Relaxed structures: amorphous SiO2/HfO2 with an oxide layer of 75% B and 25% Mg

Each slab has the added oxide between SiO2 below and HfO2 above. Learned potentials melted, quenched and relaxed it. DFT then relaxed only its middle, for up to 12 steps.

A slab (B6Hf24Mg2O107Si24), relaxed in r2SCAN:
163
Lattice="10.5 0 0 0 10.5 0 0 0 29" pbc="T T F"
O 5.676 0.878 5.473
O 5.989 3.707 5.606
O 4.788 8.552 5.689
O 7.83 5.786 5.881
O 5.156 6.067 6.236
O -0.001 6.681 6.328
Si 5.198 10.013 6.293
Si 5.959 2.256 6.356
Si 6.423 5.077 6.382
O 2.629 6.923 6.368
Si 4.192 7.309 6.596
O 1.403 4.589 6.745
Si 8.938 6.659 6.736
O 8.448 8.192 6.729
O 2.158 2.069 6.75
O 8.978 0.225 6.964
O 7.445 2.252 6.979
O 3.774 10.405 6.962
Si 1.363 6.176 7.068
O 10.113 2.678 7.272
O 6.44 9.789 7.314
Si 1.163 3.161 7.432
Si 3.377 1.341 7.546
O 4.737 2.256 7.456
Si 8.029 9.513 7.522
Si 8.837 1.728 7.576
O 6.666 4.734 7.976
O 8.926 6.031 8.246
O 4.245 7.67 8.193
O 1.363 6.406 8.696
O 6.693 7.176 8.817
Si 7.486 5.762 8.93
O 2.813 1.052 9.043
O 1.645 3.34 8.987
O 8.263 9.516 9.132
O 8.643 1.626 9.184
Si 5.213 7.354 9.434
Si 2.248 2.206 10.029
Si 8.298 0.322 10.102
O 4.882 5.976 10.193
Si 1.282 6.162 10.299
O 7.727 5.493 10.486
O 5.277 8.539 10.529
O 0.095 5.13 10.838
O 3.391 2.908 10.87
O 6.976 0.569 11.001
O 1.026 7.617 10.97
O 9.536 0.155 11.106
O 1.244 1.511 11.08
O 2.561 5.558 11.074
Si 4.075 5.768 11.593
O 9.62 2.796 11.684
Si 10.341 1.34 11.844
Si 8.014 6.277 11.886
O 9.233 7.306 11.998
Si 9.955 4.298 12.053
Si 5.497 8.147 12.097
Si 6.22 0.65 12.435
O 5.012 1.687 12.381
Si 3.983 2.963 12.388
O 4.667 4.483 12.365
O 6.736 7.111 12.352
Si 0.258 7.677 12.396
O 4.227 7.174 12.455
O 8.547 4.927 12.684
O 5.824 9.572 12.811
O 0.346 9.066 13.132
O 10.263 1.006 13.407
O 1.023 6.617 13.399
O 0.306 4.348 13.5
O 7.183 1.271 13.592
O 2.968 2.904 13.575
B 1.047 5.428 14.002
Si 10.037 10.046 14.152
O 8.51 9.57 14.334
Mg 9.007 4.475 14.678
B 7.488 1.728 14.83
O 9.025 6.295 15.067
O 7.953 2.973 15.153
O 1.765 5.162 15.159
O 5.007 10.185 15.182
Mg 2.576 3.074 15.42
Hf 6.873 9.44 15.541
O 0.351 10.21 15.517
O 2.68 10.494 15.547
B 3.971 0.457 15.556
B 1.404 0.616 15.679
O 6.286 7.465 15.705
O 1.202 1.892 15.929
O 3.65 6.514 15.862
O 7.358 0.986 15.992
O 4.211 1.766 16.037
B 2.46 5.993 16.06
Hf 8.031 6.649 16.631
O 8.286 8.639 16.885
O 8.569 4.605 17.165
Hf 4.816 7.521 17.245
Hf 7.785 2.642 17.323
O 1.784 6.268 17.307
O 3.001 3.79 17.386
O 0.486 8.249 17.377
B 1.675 7.735 17.472
O 5.736 9.308 17.476
O 6.034 3.833 17.58
O 2.816 8.445 17.763
Hf 4.523 2.463 17.859
O 6.437 6.588 18.097
O 9.249 0.231 18.185
O 6.492 1.547 18.483
Hf 9.407 8.756 18.537
O 9.351 2.734 18.612
O 9.142 6.699 18.559
O 4.11 6.235 18.808
O 4.094 0.85 18.882
Hf 2.623 4.898 18.949
O 1.493 1.234 18.973
Hf 9.421 4.81 19.067
Hf 5.877 5.096 19.206
Hf 2.564 10.058 19.206
Hf 5.978 10.232 19.206
Hf 10.169 1.155 19.525
O 4.247 3.788 19.669
O 0.801 4.306 19.653
O 7.678 9.181 19.746
O 7.645 4.231 19.785
O 4.324 9.095 19.808
O 0.637 9.353 19.761
O 2.504 5.226 21.36
O 6.001 5.229 21.36
O 9.495 5.23 21.361
O 2.503 10.476 21.361
O 6.002 10.48 21.362
O 9.495 10.481 21.362
O 2.507 2.7 21.552
O 6.008 2.703 21.558
O 9.507 2.704 21.558
O 2.508 7.951 21.554
O 6.008 7.953 21.558
O 9.506 7.955 21.558
Hf 0.757 3.817 21.845
Hf 4.257 3.818 21.845
Hf 7.756 3.82 21.847
Hf 0.758 9.067 21.845
Hf 4.258 9.067 21.846
Hf 7.756 9.07 21.849
Hf 2.507 1.231 22.945
Hf 6.007 1.232 22.948
Hf 9.506 1.234 22.947
Hf 2.508 6.48 22.943
Hf 6.008 6.48 22.947
Hf 9.506 6.483 22.946
O 0.754 5.188 23.313
O 4.257 5.186 23.316
O 7.752 5.19 23.32
O 0.754 10.438 23.315
O 4.258 10.437 23.317
O 7.752 10.441 23.322
O 0.76 2.379 23.371
O 4.255 2.379 23.372
O 7.758 2.382 23.373
O 0.76 7.628 23.37
O 4.257 7.628 23.372
O 7.758 7.631 23.374

A slab (B6Hf24Mg2O107Si24), relaxed in r2SCAN:
163
Lattice="10.5 0 0 0 10.5 0 0 0 28" pbc="T T F"
O 1.223 1.496 5.04
O 0.797 4.043 5.032
O 8.543 4.627 5.008
O 10.306 6.548 5.03
O 3.434 2.932 5.324
O 5.775 4.204 5.269
O 0.224 9.252 5.368
Si 10.056 5 5.513
Si 1.808 2.898 5.649
Si 1.114 0.074 5.821
Si 7.151 4.893 5.832
O 6.842 6.506 5.865
O 2.092 7.518 5.861
Si 0.482 7.724 5.913
O 2.669 10.062 5.874
Si 4.738 3.371 6.227
O 4.549 8.046 6.17
Si 3.081 8.616 6.508
Si 5.918 7.465 6.802
O 5.706 2.26 6.997
O 10.038 4.964 7.144
O 0.391 0.531 7.189
O 1.788 3.089 7.286
O 7.397 4.171 7.279
O 6.677 8.809 7.283
O 8.363 1.619 7.374
O 4.088 4.281 7.423
O 0.072 7.45 7.488
Si 7.131 2.637 7.764
Si 9.507 0.617 7.997
O 1.87 5.605 8.148
O 5.611 6.534 8.094
O 2.691 8.867 8.074
O 8.942 9.605 8.101
Si 2.647 4.184 8.158
Si 0.286 5.98 8.169
Si 7.537 9.067 8.629
O 6.888 2.691 9.364
O 4.324 10.329 9.406
O 9.746 1.161 9.485
O 7.448 7.697 9.497
Si 2.858 9.639 9.463
O 10.148 5.934 9.626
Si 6.185 6.666 9.642
O 6.867 10.166 9.607
O 3.153 3.808 9.651
O 1.845 0.294 9.981
O 4.836 7.032 10.449
Si 5.516 10.327 10.492
O 2.759 8.5 10.595
O 6.819 5.569 10.668
Si 6.802 2.36 10.943
O 0.976 4.021 10.853
Si 9.44 0.978 11.048
Si 0.086 5.326 11.045
Si 2.535 3.709 11.133
O 5.719 1.209 11.25
Si 4.044 8.037 11.433
Si 1.816 0.89 11.508
O 8.275 2.002 11.489
O 5.119 9.246 11.638
O 9.031 10.006 11.567
O 2.744 2.213 11.657
O 0.3 1.357 11.838
O 9.282 4.841 11.843
O 6.227 3.482 11.935
O 0.793 6.481 11.937
O 3.055 4.75 12.241
Si 6.535 5.026 12.185
O 2.341 10.361 12.618
O 3.481 7.36 12.786
B 8.931 5.412 13.03
O 5.327 5.67 12.994
B 0.171 7.014 13.037
Si 3.761 5.83 13.209
O 0.274 8.315 13.342
O 7.644 5.244 13.374
Hf 9.199 9.453 13.447
O 7.483 8.492 13.564
O 9.761 6.225 13.748
O 9.129 0.712 14.497
Hf 2.443 0.236 14.55
O 0.909 1.493 14.737
O 3.432 5.64 14.806
O 4.271 1.012 14.936
B 10.099 1.655 14.936
B 7.471 8.304 14.919
O 3.854 3.341 14.985
B 4.698 2.253 15.151
O 8.739 8.584 15.495
O 2.104 9.217 15.539
O 5.977 2.522 15.648
O 9.485 2.693 15.619
B 3.845 4.579 15.552
Mg 7.719 1.485 15.745
O 6.377 8.076 15.673
O 4.327 4.718 16.873
O 0.254 0.059 17.141
O 0.434 5.078 17.065
O 7.417 10.387 17.067
O 7.554 4.954 17.186
Hf 9.432 3.864 17.313
Mg 2.144 8.839 17.413
Hf 9.364 9.146 17.363
O 4.16 9.704 17.386
Hf 6.053 3.551 17.466
Hf 5.944 8.813 17.451
O 7.766 2.455 17.601
O 0.217 7.902 18.003
O 2.616 7.075 18.141
O 2.513 1.828 18.175
O 7.871 7.968 18.193
O 5.51 7.133 18.467
O 5.514 1.99 18.603
O 10.128 2.626 18.63
Hf 0.764 1.047 18.741
Hf 3.942 5.816 18.705
Hf 0.773 6.102 18.664
Hf 3.935 0.637 18.753
Hf 7.421 0.896 18.835
Hf 7.426 6.174 18.798
O 5.826 4.716 19.211
O 9.279 5.221 19.169
O 9.169 10.297 19.207
O 2.3 4.813 19.319
O 2.236 10.001 19.287
O 5.925 10.028 19.273
O 0.531 0.785 20.904
O 4.038 0.782 20.898
O 7.543 0.782 20.899
O 0.541 6.038 20.912
O 4.047 6.037 20.904
O 7.542 6.035 20.907
O 0.538 3.511 21.102
O 4.042 3.509 21.089
O 7.541 3.507 21.098
O 0.536 8.757 21.104
O 4.037 8.757 21.097
O 7.541 8.754 21.1
Hf 2.292 4.628 21.388
Hf 5.791 4.626 21.386
Hf 9.289 4.627 21.394
Hf 2.287 9.874 21.387
Hf 5.79 9.871 21.381
Hf 9.287 9.874 21.388
Hf 0.537 2.039 22.488
Hf 4.039 2.039 22.48
Hf 7.538 2.034 22.485
Hf 0.538 7.29 22.498
Hf 4.04 7.288 22.491
Hf 7.539 7.287 22.494
O 2.287 0.747 22.855
O 5.79 0.743 22.85
O 9.285 0.744 22.861
O 2.292 3.187 22.91
O 5.786 3.185 22.911
O 9.287 3.186 22.918
O 2.297 5.996 22.863
O 5.79 5.993 22.864
O 9.288 5.995 22.87
O 2.288 8.439 22.918
O 5.789 8.437 22.914
O 9.287 8.438 22.922

A slab (B6Hf24Mg2O107Si24), relaxed in r2SCAN:
163
Lattice="10.5 0 0 0 10.5 0 0 0 28" pbc="T T F"
O 4.267 8.167 5.097
O 4.216 2.88 5.225
O 5.078 5.465 5.151
O 3.462 0.288 5.34
O 9.48 2.924 5.537
O 1.594 2.156 5.619
O 6.843 3.628 5.589
O 1.657 8.867 5.736
Si 5.203 6.975 5.776
Si 3.259 9.254 5.847
Si 3.172 1.799 5.896
Si 5.261 3.991 5.85
O 6.788 7.422 5.879
O 10.28 0.239 5.972
O 8.656 5.58 6.06
O 9.494 8.159 6.108
Si 0.085 1.847 6.168
Si 8.335 3.964 6.164
Si 8.275 7.118 6.54
Si 0.212 9.227 6.459
O 4.516 6.729 7.216
O 3.715 9.208 7.418
O 3.427 1.845 7.507
O 4.916 3.97 7.463
O 8.313 3.641 7.745
O 0.013 2.103 7.77
O 0.502 9.185 8.078
O 8.092 7.309 8.161
Si 3.869 7.798 8.215
Si 4.4 2.756 8.436
Si 9.313 2.744 8.638
O 2.362 7.375 8.643
O 5.733 1.923 8.831
O 8.32 1.463 9.049
Si 1.046 8.14 9.162
O 10.389 7.07 9.487
Si 8.772 7.162 9.637
O 4.697 8.138 9.58
Si 6.872 1.193 9.707
O 6.308 10.171 9.717
O 3.746 3.3 9.794
O 9.921 3.254 10.035
O 8.257 5.752 10.225
O 5.834 4.779 10.273
O 3.615 10.489 10.28
O 1.297 1.381 10.375
O 1.397 9.095 10.399
Si 4.969 9.541 10.373
O 8.379 8.318 10.722
Si 2.063 0.018 10.79
Si 4.532 4.108 10.959
Si 0.53 2.653 11.059
O 1.556 3.873 11.232
Si 7.072 5.303 11.193
O 6.974 1.649 11.273
O 3.486 5.143 11.629
B 2.245 4.717 12.011
O 5.271 9.398 11.964
O 6.414 6.395 12.141
O 5.119 3.192 12.176
O 7.622 4.091 12.155
Si 8.666 8.314 12.346
Si 6.69 2.757 12.406
O 1.854 10.444 12.387
O 10.424 2.274 12.519
O 9.643 7.033 12.636
O 9.341 9.686 12.87
B 2.005 9.302 13.121
O 1.729 5.144 13.203
O 3.983 0.823 13.26
Si 4.496 9.75 13.345
B 6.603 6.982 13.384
O 7.389 8.1 13.353
O 3.216 8.743 13.366
O 0.924 8.765 13.686
O 7.051 2.387 13.932
Si 0.419 1.878 14.029
B 10.195 9.643 14.018
B 3.348 1.728 14.064
O 2.055 2.137 14.074
B 2.421 5.545 14.342
Hf 10.481 6.988 14.418
O 0.123 0.386 14.513
O 6.042 6.433 14.475
Mg 8.366 3.853 14.721
O 3.666 5.036 14.695
O 5.273 9.732 14.724
O 4.266 2.374 14.895
Mg 5.947 1.131 14.964
O 10.062 2.78 15.097
O 1.788 6.429 15.088
O 9.718 8.765 15.147
O 9.324 5.579 15.169
Si 3.994 3.754 15.718
Hf 5.093 6.366 16.246
O 5.356 4.234 16.412
O 2.715 3.701 16.633
O 3.253 0.279 16.704
O 6.152 0.534 16.736
O 6.094 7.982 16.655
O 8.143 3.913 16.795
O 3.571 7.619 16.803
O 8.893 0.542 17.035
Hf 4.791 9.53 16.991
O 8.467 7.524 17.099
Hf 9.678 2.419 17.207
Hf 9.439 5.73 17.226
Hf 9.688 9.146 17.224
O 0.446 7.096 17.325
O 0.891 1.896 17.949
O 0.137 4.264 17.851
O 0.937 9.453 18.09
O 5.9 5.925 18.156
Hf 2.179 7.604 18.284
Hf 2.287 0.522 18.371
Hf 7.165 0.668 18.438
Hf 6.844 4.032 18.433
Hf 2.009 3.837 18.457
Hf 7.025 7.667 18.482
O 6.017 2.325 18.645
O 5.965 9.44 18.702
O 2.808 5.731 18.827
O 8.538 2.361 18.904
O 8.35 5.703 18.937
O 3.356 9.244 18.893
O 8.515 9.277 18.922
O 3.193 2.281 18.998
O 2.014 0.533 20.572
O 7.264 0.53 20.573
O 2.014 4.031 20.574
O 7.262 4.032 20.574
O 2.014 7.532 20.572
O 7.264 7.528 20.572
O 4.542 0.532 20.773
O 9.794 0.529 20.772
O 4.542 4.035 20.773
O 9.792 4.026 20.773
O 4.543 7.533 20.771
O 9.792 7.53 20.77
Hf 3.431 2.283 21.057
Hf 8.681 2.278 21.058
Hf 3.431 5.784 21.058
Hf 8.681 5.779 21.057
Hf 3.431 9.281 21.057
Hf 8.682 9.28 21.057
Hf 0.77 0.528 22.16
Hf 6.017 0.53 22.16
Hf 0.768 4.027 22.16
Hf 6.016 4.032 22.161
Hf 0.767 7.528 22.159
Hf 6.019 7.53 22.159
O 2.065 2.279 22.53
O 7.312 2.28 22.529
O 2.065 5.782 22.531
O 7.316 5.783 22.532
O 2.065 9.28 22.53
O 7.314 9.283 22.529
O 4.871 2.284 22.585
O 10.124 2.277 22.585
O 4.874 5.784 22.584
O 10.125 5.778 22.582
O 4.873 9.281 22.584
O 10.124 9.278 22.584

A slab (B6Hf24Mg2O107Si24), relaxed in r2SCAN:
163
Lattice="10.5 0 0 0 10.5 0 0 0 29" pbc="T T F"
O 6.141 0.869 5.476
O 4.824 8.987 5.597
O 6.362 3.542 5.703
O 5.346 5.989 5.655
O 8.602 1.873 5.763
O 3.577 0.885 6.097
Si 7.016 2.098 6.103
Si 4.957 0.007 6.205
O 0.947 1.643 6.237
O 10.083 3.88 6.226
O 1.465 5.712 6.331
O 9.335 6.486 6.287
Si 5.143 7.518 6.264
Si 9.977 2.309 6.572
Si 5.979 4.816 6.633
O 6.708 7.78 6.745
Si 10.425 5.354 6.783
Si 2.174 0.802 6.917
O 1.809 9.721 6.889
O 3.753 7.246 7.128
Si 7.979 6.825 7.163
O 7.331 5.355 7.352
Si 2.366 6.455 7.482
O 6.782 2.084 7.716
O 5.356 10.391 7.802
O 5.014 4.557 7.913
O 1.222 7.476 8.027
O 9.706 1.882 8.119
Si 1.21 9.049 8.237
O 10.347 5.186 8.398
O 2.41 1.189 8.514
O 8.545 7.534 8.483
O 10.334 9.829 8.512
Si 6.513 0.741 8.573
O 2.702 5.34 8.609
O 7.905 10.429 8.592
Si 9.359 0.531 8.953
Si 4.13 4.897 9.23
O 2.068 9.397 9.587
Si 2.373 0.456 9.944
Si 10.225 5.119 10.032
O 6.104 1.101 10.057
O 4.87 6.034 10.142
Si 8.569 7.471 10.091
O 3.869 3.65 10.289
O 8.835 5.901 10.436
O 9.289 1.052 10.46
O 10.243 3.573 10.485
O 1.29 1.329 10.728
O 9.768 8.41 10.682
O 3.697 0.407 10.831
O 7.257 8.1 10.818
O 0.848 5.913 10.914
Si 10.398 2.079 11.069
Si 5.184 0.749 11.314
Si 4.606 6.138 11.759
Si 4.115 3.346 11.906
O 3.098 6.582 11.962
O 5.746 9.932 12.061
O 5.137 2.11 12.163
Si 6.458 8.507 12.162
Si 10.187 8.635 12.226
Si 1.535 6.525 12.26
O 1.24 8.195 12.425
O 4.836 4.697 12.458
O 5.516 7.252 12.466
O 10.193 2.047 12.641
O 2.75 2.99 12.704
O 9.852 10.06 12.881
O 9.369 7.469 13.063
B 0.005 0.888 13.425
O 1.464 0.669 13.495
O 7.389 8.615 13.538
O 1.134 5.869 13.644
B 8.324 7.636 13.898
Si 2.245 2.086 13.988
Mg 2.15 9.273 14.312
O 6.873 0.881 14.419
Mg 8.438 10.224 14.461
O 9.871 1.032 14.686
O 3.561 1.509 14.748
B 7.307 1.964 14.883
O 3.695 8.086 14.944
O 1.28 2.879 14.988
O 8.286 6.998 15.072
O 7.949 2.949 15.338
O 0.823 8.316 15.419
Hf 0.619 6.248 15.582
B 3.336 0.889 15.983
Hf 10.014 2.606 15.959
O 2.381 10.379 16.006
O 9.948 4.654 16.071
B 3.968 7.686 16.093
O 9.101 9.656 16.219
B 7.535 7.029 16.251
O 2.165 5.608 16.523
O 6.992 8.111 16.842
O 7.405 5.82 16.861
Hf 0.642 9.701 16.948
O 4.04 1.262 17.048
O 0.345 1.219 17.319
O 4.322 7.296 17.265
O 10.222 6.764 17.434
O 7.227 0.818 17.765
Hf 8.005 9.585 17.783
O 9.096 2.961 17.862
Hf 9.133 5.02 18.037
O 4.346 4.528 18.129
Hf 2.372 4.819 18.295
Hf 5.869 5.612 18.273
O 1.767 8.628 18.299
O 2.342 2.867 18.472
O 9.767 9.254 18.684
O 0.402 4.344 18.877
O 7.206 4.297 18.897
Hf 3.709 1.309 18.987
O 4.18 9.819 18.994
Hf 0.39 2.265 19.15
Hf 7.397 2.253 19.165
Hf 3.628 8.056 19.241
Hf 0.188 7.565 19.256
O 2.073 6.466 19.626
O 5.539 1.624 19.723
O 9.096 6.356 19.661
O 5.297 6.816 19.668
O 1.842 0.916 19.788
O 9.067 1.351 19.794
O 0.234 2.543 21.382
O 3.728 2.546 21.38
O 7.236 2.542 21.378
O 0.233 7.792 21.377
O 3.728 7.795 21.377
O 7.236 7.793 21.374
O 0.237 0.016 21.571
O 3.736 0.02 21.57
O 7.237 0.018 21.572
O 0.239 5.265 21.572
O 3.736 5.269 21.571
O 7.238 5.267 21.566
Hf 1.986 1.137 21.864
Hf 5.487 1.135 21.863
Hf 8.988 1.134 21.864
Hf 1.986 6.386 21.863
Hf 5.488 6.384 21.858
Hf 8.989 6.384 21.859
Hf 0.237 3.799 22.965
Hf 3.736 3.802 22.963
Hf 7.238 3.801 22.959
Hf 0.236 9.048 22.961
Hf 7.237 9.047 22.959
Hf 3.735 9.051 22.961
O 1.985 2.51 23.336
O 5.485 2.51 23.331
O 8.987 2.507 23.334
O 1.984 7.759 23.332
O 5.486 7.758 23.326
O 8.986 7.756 23.329
O 8.986 4.95 23.388
O 1.989 4.952 23.393
O 5.489 4.95 23.386
O 1.987 10.201 23.39
O 5.486 10.199 23.389
O 8.987 10.197 23.391

A slab (B6Hf24Mg2O107Si24), relaxed in r2SCAN:
163
Lattice="10.5 0 0 0 10.5 0 0 0 29" pbc="T T F"
O 1.266 4.502 5.459
O 9.204 5.132 5.636
O 0.423 7.21 5.568
O 2.024 1.841 5.785
O 6.231 4.824 5.824
O 7.524 7.031 5.893
O 1.295 9.807 5.853
Si 0.225 5.643 6.024
O 9.134 9.117 6.008
O 6.347 9.361 5.974
O 3.734 3.728 6.168
Si 7.704 5.474 6.231
Si 2.143 3.384 6.288
Si 0.193 8.676 6.293
O 3.873 10.435 6.377
Si 2.305 0.413 6.518
Si 7.675 8.526 6.455
Si 4.957 4.532 6.853
Si 5.14 9.681 7.05
O 4.251 5.845 7.491
O 0.579 5.734 7.618
O 1.551 3.405 7.83
O 7.866 5.01 7.779
O 4.654 8.32 7.789
O 0.396 8.59 7.884
O 2.048 0.667 8.102
O 5.615 3.677 8.07
O 7.579 8.41 8.08
O 5.914 10.472 8.251
O 7.849 2.363 8.519
Si 7.139 3.821 8.599
Si 4.088 7.032 8.579
Si 1.022 4.642 8.742
O 2.556 7.418 8.929
Si 7.001 9.549 9.074
Si 1.189 8.236 9.232
O 8.109 0.086 9.63
Si 2.151 0.425 9.68
O 10.209 4.736 9.753
O 2.154 4.814 9.928
Si 7.759 1.619 9.978
O 4.81 6.763 9.982
O 7.112 4.32 10.138
O 0.099 7.346 10.055
O 1.701 9.45 10.117
O 3.675 0.63 10.217
O 0.919 1.309 10.186
O 6.164 1.822 10.41
O 6.643 8.733 10.409
O 3.708 3.071 10.755
Si 10.119 6.001 10.796
O 8.974 2.123 10.939
Si 4.624 1.752 10.951
Si 2.367 3.818 11.239
Si 0.018 1.875 11.395
O 8.618 6.017 11.422
Si 7.305 5.02 11.572
Si 4.783 6.854 11.606
O 0.915 3.204 11.661
O 5.926 5.765 12.012
Si 6.579 9.015 11.991
O 3.241 6.825 12.107
O 0.605 6.034 12.154
O 6.391 0.075 12.296
O 5.235 8.21 12.373
O 4.606 1.532 12.564
O 0.022 0.933 12.695
O 7.615 3.886 12.683
O 2.72 4.493 12.68
Si 2.127 5.97 12.901
O 7.809 8.527 12.903
O 0.287 9.072 12.858
B 5.376 0.551 13.108
B 0.699 10.28 13.117
Mg 0.03 7.393 13.591
O 1.851 0.027 13.905
B 7.72 3.899 14.06
O 5.175 0.008 14.307
O 1.676 6.489 14.356
Si 8.112 8.839 14.479
O 8.089 2.758 14.716
O 7.477 5.076 14.709
O 8.475 10.337 14.848
O 9.181 7.677 14.891
B 1.781 10.467 15.24
O 0.411 2.722 15.336
O 6.855 8.267 15.424
Hf 9.317 1.53 15.625
Hf 5.048 9.189 15.743
O 3.986 7.678 15.864
O 0.521 10.427 15.857
O 2.922 10.373 16.023
Hf 7.915 6.358 16.099
Mg 2.302 6.931 16.23
O 9.595 5.426 16.51
Hf 0.34 4.001 16.775
O 9.338 2.804 17.386
O 1.849 5.355 17.387
O 6.522 5.797 17.443
Hf 10.273 9.433 17.518
O 8.867 0.411 17.577
O 3.92 2.308 17.599
O 8.986 7.873 17.552
O 1.568 8.319 17.64
O 5.241 10.128 17.558
Hf 3.31 0.436 17.902
O 1.322 0.757 18.316
O 1.233 3.166 18.685
B 3.933 2.662 18.915
B 0.84 1.865 18.958
Hf 8.473 1.885 18.974
O 7.167 3.399 19.045
Hf 6.047 4.914 19.101
O 3.987 4.006 19.285
Hf 2.049 5.052 19.327
O 3.555 9.431 19.39
Hf 8.825 7.516 19.475
O 7.217 8.659 19.547
O 10.396 8.982 19.521
Hf 5.749 9.835 19.522
Hf 1.898 8.307 19.613
O 6.95 0.882 19.847
O 3.794 1.562 19.767
O 0.373 6.384 19.822
O 3.202 6.622 19.793
O 10.321 1.673 19.852
O 7.321 6.169 19.956
O 1.862 4.978 21.532
O 5.366 4.97 21.535
O 8.862 4.973 21.533
O 1.857 10.224 21.532
O 5.364 10.221 21.538
O 8.854 10.224 21.536
O 1.863 2.248 21.734
O 5.363 2.245 21.741
O 8.861 2.249 21.736
O 1.86 7.501 21.718
O 5.359 7.494 21.726
O 8.858 7.498 21.722
Hf 0.109 1.134 22.022
Hf 3.61 1.134 22.028
Hf 7.111 1.131 22.029
Hf 0.109 6.383 22.01
Hf 3.608 6.381 22.016
Hf 7.11 6.379 22.016
Hf 1.863 3.72 23.118
Hf 5.364 3.716 23.123
Hf 8.864 3.719 23.12
Hf 1.859 8.964 23.111
Hf 5.361 8.962 23.116
Hf 8.859 8.963 23.114
O 0.114 2.568 23.549
O 0.111 5.009 23.483
O 3.61 5.007 23.488
O 7.114 5.007 23.491
O 0.11 7.813 23.538
O 3.607 7.812 23.542
O 7.109 7.81 23.543
O 0.105 10.253 23.487
O 3.605 10.252 23.49
O 7.108 10.251 23.496
O 3.612 2.568 23.555
O 7.114 2.566 23.557

A slab (B6Hf24Mg2O107Si24), relaxed in r2SCAN:
163
Lattice="10.5 0 0 0 10.5 0 0 0 29" pbc="T T F"
O 4.432 2.27 5.401
O 1.666 3.479 5.518
O 6.175 0.134 5.686
O 9.395 3.806 5.745
O 7.003 2.709 5.819
Si 5.783 1.675 6.128
Si 3.135 2.977 6.134
O 8.606 9.774 6.07
O 6.801 7.912 6.343
O 7.207 5.324 6.361
O 0.163 8.031 6.393
Si 0.353 3.848 6.469
Si 7.929 3.869 6.472
Si 7.053 9.508 6.512
O 0.58 0.2 6.626
O 3.737 4.37 6.699
O 2.503 6.864 6.846
Si 10.016 9.482 6.809
O 2.725 1.775 7.139
O 0.433 5.36 7.086
Si 6.63 6.561 7.248
Si 0.928 6.899 7.299
Si 3.577 5.791 7.445
O 5.041 6.431 7.537
Si 1.262 1.297 7.629
O 0.365 2.667 7.616
O 5.627 1.62 7.763
O 8.175 3.65 8.058
O 6.676 9.743 8.085
O 9.646 9.429 8.377
O 7.392 6.573 8.693
Si 6.426 0.661 8.82
O 2.892 5.455 8.876
O 0.65 7.372 8.854
O 1.536 0.612 9.058
O 7.923 1.244 9.083
Si 8.095 2.831 9.418
Si 10.228 8.481 9.569
O 5.481 0.466 10.106
O 6.8 3.35 10.239
Si 7.604 7.082 10.204
O 9.447 3.002 10.262
O 9.025 7.801 10.377
Si 3.383 5.164 10.464
Si 1.442 0.165 10.572
O 0.598 9.302 10.642
O 5.012 5.211 10.673
O 6.485 8.123 10.757
O 2.985 3.655 10.979
O 2.95 10.451 11.048
O 7.569 5.748 11.101
Si 6.438 4.601 11.209
Si 4.473 0.342 11.36
O 0.697 1.32 11.379
O 2.681 6.175 11.543
Si 9.93 2.281 11.613
O 4.48 1.763 12.139
O 8.779 1.334 12.251
Si 6.152 8.552 12.282
O 4.975 9.641 12.303
Si 3.436 2.968 12.395
O 10.337 3.441 12.637
O 6.588 4.06 12.709
O 0.521 7.183 12.656
Si 1.93 6.388 12.984
O 7.391 9.264 13.05
O 5.825 7.226 13.134
O 2.179 2.441 13.248
O 4.116 4.074 13.36
O 10.322 9.321 13.455
B 0.129 8.019 13.645
Hf 8.776 10.448 13.584
Si 1.026 3.47 13.741
O 1.547 4.993 13.728
B 6.785 3.756 14.011
O 2.616 7.319 14.114
O 7.911 3.149 14.446
B 6.189 7.123 14.454
B 4.461 3.929 14.685
O 7.378 6.573 14.803
O 5.811 3.96 14.986
O 0.054 7.543 14.984
O 0.458 2.917 15.133
O 5.298 7.612 15.366
O 8.687 0.673 15.488
O 3.578 3.716 15.674
Hf 9.171 3.024 15.915
Hf 8.912 6.822 15.974
Hf 2.036 7.878 15.982
O 8.163 8.914 16.227
O 9.223 4.932 16.274
O 1.962 9.798 16.334
B 8.165 10.281 16.424
B 4.913 7.21 16.618
O 3.606 7.063 16.882
O 1.875 1.82 17.548
O 7.571 0.187 17.568
Hf 3.442 3.145 17.561
O 5.84 7.02 17.615
O 1.016 7.251 17.62
Si 1.667 0.205 17.69
O 8.437 2.586 17.741
O 4.988 1.761 17.856
O 8.691 7.061 17.948
O 0.111 10.407 18.111
O 4.986 4.351 18.25
Hf 7.148 8.653 18.344
Hf 6.592 2.999 18.408
O 2.297 4.443 18.511
Mg 10.227 8.533 18.59
O 2.783 10.188 18.766
O 5.561 9.496 19.007
Hf 8.839 0.851 19.316
Hf 1.564 6.115 19.295
Hf 4.433 0.536 19.423
O 7.13 4.651 19.421
O 10.47 4.703 19.429
Hf 5.282 5.999 19.399
O 8.647 9.371 19.418
Hf 8.836 5.736 19.543
Mg 1.352 2.983 19.553
O 3.446 6.791 19.828
O 6.936 1.772 19.878
O 3.326 2.231 19.901
O 6.895 7.193 19.922
O 10.298 1.948 19.967
O 10.386 7.202 19.983
O 1.613 0.68 21.567
O 5.114 0.684 21.567
O 8.62 0.68 21.567
O 1.612 5.93 21.568
O 5.111 5.932 21.566
O 8.62 5.931 21.567
O 1.612 3.208 21.763
O 5.109 3.211 21.76
O 8.61 3.208 21.765
O 1.609 8.458 21.766
O 5.109 8.46 21.763
O 8.606 8.457 21.765
Hf 3.36 2.096 22.05
Hf 6.859 2.098 22.051
Hf 10.361 2.095 22.05
Hf 3.358 7.347 22.052
Hf 6.857 7.347 22.053
Hf 10.358 7.345 22.053
Hf 1.612 4.681 23.152
Hf 5.109 4.682 23.15
Hf 8.613 4.682 23.151
Hf 1.61 9.932 23.152
Hf 5.109 9.933 23.152
Hf 8.61 9.931 23.152
O 3.359 0.727 23.523
O 6.861 0.727 23.521
O 10.361 0.725 23.525
O 3.359 5.978 23.525
O 6.861 5.976 23.522
O 10.362 5.976 23.527
O 3.362 3.536 23.576
O 6.858 3.537 23.576
O 10.361 3.535 23.574
O 3.36 8.787 23.578
O 6.855 8.786 23.58
O 10.357 8.785 23.577
